Relaxed crystal structures

Ti11Si5 (Amm2), relaxed in r2SCAN:
{"group": "Amm2", "cell": {"a": 5.126, "b": 13.096, "c": 7.48}, "sites": [["Ti", "2a", 0, 0, 0.605], ["Ti", "2a", 0, 0, 0.244], ["Ti", "4d", 0, 0.1225, 0.8902], ["Ti", "2b", 0.5, 0, 0.7832], ["Ti", "4e", 0.5, 0.127, 0.143], ["Ti", "8f", 0.2511, 0.33, 0.0134], ["Si", "4d", 0, 0.1964, 0.21], ["Si", "2b", 0.5, 0, 0.4214], ["Si", "4e", 0.5, 0.1951, 0.8216]]}

Ti17Si7 (I422), relaxed in r2SCAN:
{"group": "I422", "cell": {"a": 8.694, "c": 10.006}, "sites": [["Ti", "2a", 0, 0, 0], ["Ti", "16k", 0.254, 0.0948, 0.1315], ["Ti", "16k", 0.2516, 0.9045, 0.3766], ["Si", "2b", 0, 0, 0.5], ["Si", "4e", 0, 0, 0.2539], ["Si", "4c", 0, 0.5, 0], ["Si", "4d", 0, 0.5, 0.25]]}

Ti11Si5 (I422), relaxed in r2SCAN:
{"group": "I422", "cell": {"a": 12.271, "c": 9.922}, "sites": [["Ti", "2a", 0, 0, 0], ["Ti", "16k", 0.1743, 0.0793, 0.1314], ["Ti", "16k", 0.6728, 0.0772, 0.125], ["Ti", "16k", 0.1725, 0.5778, 0.1249], ["Ti", "16k", 0.6744, 0.5769, 0.1242], ["Si", "2b", 0, 0, 0.5], ["Si", "4e", 0, 0, 0.2541], ["Si", "4c", 0, 0.5, 0], ["Si", "4d", 0, 0.5, 0.25], ["Si", "8g", 0.25, 0.25, 0], ["Si", "8j", 0.2508, 0.7508, 0.25]]}

Ti33Ge2Si13 (I422), relaxed in r2SCAN:
{"group": "I422", "cell": {"a": 12.282, "c": 9.962}, "sites": [["Ti", "2a", 0, 0, 0], ["Ti", "16k", 0.1741, 0.0796, 0.1318], ["Ti", "16k", 0.6741, 0.0776, 0.123], ["Ti", "16k", 0.1736, 0.5783, 0.123], ["Ti", "16k", 0.6742, 0.577, 0.124], ["Si", "2b", 0, 0, 0.5], ["Si", "4e", 0, 0, 0.254], ["Si", "4c", 0, 0.5, 0], ["Ge", "4d", 0, 0.5, 0.25], ["Si", "8g", 0.2499, 0.2499, 0], ["Si", "8j", 0.2509, 0.7509, 0.25]]}

Ti33GeSi14 (F222), relaxed in r2SCAN:
{"group": "F222", "cell": {"a": 17.363, "b": 17.363, "c": 9.96}, "sites": [["Ti", "4a", 0, 0, 0], ["Ti", "16k", 0.1269, 0.9527, 0.1313], ["Ti", "16k", 0.0475, 0.1268, 0.1312], ["Ti", "16k", 0.3752, 0.7022, 0.1251], ["Ti", "16k", 0.2981, 0.3756, 0.1231], ["Ti", "16k", 0.3757, 0.2024, 0.1233], ["Ti", "16k", 0.7973, 0.3754, 0.1252], ["Ti", "16k", 0.6255, 0.9512, 0.1236], ["Ti", "16k", 0.0485, 0.6256, 0.1236], ["Ge", "4c", 0.25, 0.25, 0.25], ["Si", "4d", 0.25, 0.25, 0.75], ["Si", "4b", 0, 0, 0.5], ["Si", "8g", 0, 0, 0.2543], ["Si", "8h", 0.25, 0.25, 0.9966], ["Si", "8e", 0.2501, 0, 0], ["Si", "8f", 0, 0.2498, 0], ["Si", "8j", 0.5006, 0.25, 0.25], ["Si", "8i", 0.25, 0.0013, 0.25]]}

Hf8Ti25Si15 (I422), relaxed in r2SCAN:
{"group": "I422", "cell": {"a": 12.512, "c": 10.05}, "sites": [["Ti", "2a", 0, 0, 0], ["Hf", "16k", 0.1775, 0.0768, 0.1302], ["Ti", "16k", 0.6672, 0.0818, 0.1254], ["Ti", "16k", 0.1719, 0.5768, 0.1238], ["Ti", "16k", 0.6744, 0.5768, 0.1215], ["Si", "2b", 0, 0, 0.5], ["Si", "4e", 0, 0, 0.2584], ["Si", "4c", 0, 0.5, 0], ["Si", "4d", 0, 0.5, 0.25], ["Si", "8g", 0.2532, 0.2532, 0], ["Si", "8j", 0.2517, 0.7517, 0.25]]}

Hf18Ti19Si17 (R3m), relaxed in r2SCAN:
{"group": "R3m", "cell": {"a": 12.067, "c": 22.149}, "sites": [["Ti", "3a", 0, 0, 0], ["Si", "3a", 0, 0, 0.1669], ["Si", "3a", 0, 0, 0.3334], ["Si", "3a", 0, 0, 0.4997], ["Si", "3a", 0, 0, 0.6667], ["Si", "3a", 0, 0, 0.8336], ["Ti", "9b", 0.0829, 0.9171, 0.0841], ["Ti", "9b", 0.0824, 0.9176, 0.2503], ["Ti", "9b", 0.0824, 0.9176, 0.4164], ["Ti", "9b", 0.0824, 0.9176, 0.583], ["Ti", "9b", 0.0824, 0.9176, 0.7503], ["Ti", "9b", 0.0831, 0.9169, 0.9163], ["Hf", "9b", 0.8622, 0.1378, 0.0001], ["Hf", "9b", 0.8643, 0.1357, 0.1675], ["Hf", "9b", 0.8628, 0.1372, 0.3334], ["Hf", "9b", 0.8647, 0.1353, 0.5], ["Hf", "9b", 0.8645, 0.1355, 0.6667], ["Hf", "9b", 0.8639, 0.1361, 0.8327], ["Si", "18c", 0.3346, 0.0002, 0.0839], ["Si", "18c", 0.3321, -0.0015, 0.2496]]}

Ti11GeSi4 (I422), relaxed in r2SCAN:
{"group": "I422", "cell": {"a": 12.287, "c": 9.984}, "sites": [["Ti", "2a", 0, 0, 0], ["Ti", "16k", 0.1744, 0.0797, 0.1319], ["Ti", "16k", 0.674, 0.0779, 0.1231], ["Ti", "16k", 0.1735, 0.5782, 0.123], ["Ti", "16k", 0.6751, 0.5773, 0.126], ["Ge", "2b", 0, 0, 0.5], ["Si", "4e", 0, 0, 0.2509], ["Si", "4c", 0, 0.5, 0], ["Ge", "4d", 0, 0.5, 0.25], ["Si", "8g", 0.2502, 0.2502, 0], ["Si", "8j", 0.2507, 0.7507, 0.25]]}

Ti33Ge2Si13 (F222), relaxed in r2SCAN:
{"group": "F222", "cell": {"a": 17.383, "b": 17.367, "c": 9.98}, "sites": [["Ti", "4a", 0, 0, 0], ["Ti", "16k", 0.127, 0.9526, 0.1306], ["Ti", "16k", 0.0482, 0.1258, 0.1287], ["Ti", "16k", 0.3741, 0.7019, 0.123], ["Ti", "16k", 0.2975, 0.3749, 0.125], ["Ti", "16k", 0.3743, 0.2023, 0.1231], ["Ti", "16k", 0.7972, 0.3752, 0.1251], ["Ti", "16k", 0.6256, 0.9515, 0.1233], ["Ti", "16k", 0.049, 0.6247, 0.1213], ["Si", "4c", 0.25, 0.25, 0.25], ["Si", "4d", 0.25, 0.25, 0.75], ["Si", "4b", 0, 0, 0.5], ["Si", "8g", 0, 0, 0.2542], ["Si", "8h", 0.25, 0.25, -0.0001], ["Si", "8e", 0.25, 0, 0], ["Si", "8f", 0, 0.25, 0], ["Ge", "8j", 0.501, 0.25, 0.25], ["Si", "8i", 0.25, 0.001, 0.25]]}
